Relaxed crystal structures

Pt3CdIn2 (P6/mmm), relaxed in r2SCAN:
{"group": "P6/mmm", "cell": {"a": 5.649, "c": 4.435}, "sites": [["Pt", "3f", 0.5, 0, 0], ["Cd", "1a", 0, 0, 0], ["In", "2d", "1/3", "2/3", 0.5]]}

Pt3CdGa2 (P6/mmm), relaxed in r2SCAN:
{"group": "P6/mmm", "cell": {"a": 5.603, "c": 4.003}, "sites": [["Pt", "3f", 0.5, 0, 0], ["Cd", "1a", 0, 0, 0], ["Ga", "2d", "1/3", "2/3", 0.5]]}

Pt3ZnGa2 (P6/mmm), relaxed in r2SCAN:
{"group": "P6/mmm", "cell": {"a": 5.459, "c": 4.061}, "sites": [["Pt", "3f", 0.5, 0, 0], ["Zn", "1a", 0, 0, 0], ["Ga", "2d", "1/3", "2/3", 0.5]]}

Pt3HgGa2 (P6/mmm), relaxed in r2SCAN:
{"group": "P6/mmm", "cell": {"a": 5.637, "c": 3.985}, "sites": [["Pt", "3f", 0.5, 0, 0], ["Hg", "1a", 0, 0, 0], ["Ga", "2d", "1/3", "2/3", 0.5]]}

Pt3CdAl2 (P6/mmm), relaxed in r2SCAN:
{"group": "P6/mmm", "cell": {"a": 5.597, "c": 3.966}, "sites": [["Pt", "3f", 0.5, 0, 0], ["Cd", "1a", 0, 0, 0], ["Al", "2d", "1/3", "2/3", 0.5]]}

PdPt2CdGa2 (Cmmm), relaxed in r2SCAN:
{"group": "Cmmm", "cell": {"a": 5.596, "b": 9.693, "c": 4.001}, "sites": [["Pt", "4e", 0.25, 0.25, 0], ["Pd", "2b", 0.5, 0, 0], ["Cd", "2a", 0, 0, 0], ["Ga", "4j", 0, 0.3306, 0.5]]}

Pt3AgGaGe (P-6m2), relaxed in r2SCAN:
{"group": "P-6m2", "cell": {"a": 5.613, "c": 3.945}, "sites": [["Pt", "3j", 0.5001, 0.4999, 0], ["Ag", "1a", 0, 0, 0], ["Ga", "1d", "1/3", "2/3", 0.5], ["Ge", "1f", "2/3", "1/3", 0.5]]}

Pt3CdGa2 (P4/mmm), relaxed in r2SCAN:
{"group": "P4/mmm", "cell": {"a": 3.075, "c": 9.926}, "sites": [["Cd", "1a", 0, 0, 0], ["Pt", "2h", 0.5, 0.5, 0.2006], ["Ga", "2g", 0, 0, 0.3408], ["Pt", "1d", 0.5, 0.5, 0.5]]}

Pt3CdGa2 (R3m), relaxed in r2SCAN:
{"group": "R3m", "cell": {"a": 5.488, "c": 11.608}, "sites": [["Pt", "9b", 0.4989, 0.5011, 0], ["Cd", "3a", 0, 0, 0.1096], ["Ga", "3a", 0, 0, 0.501], ["Ga", "3a", 0, 0, 0.8546]]}
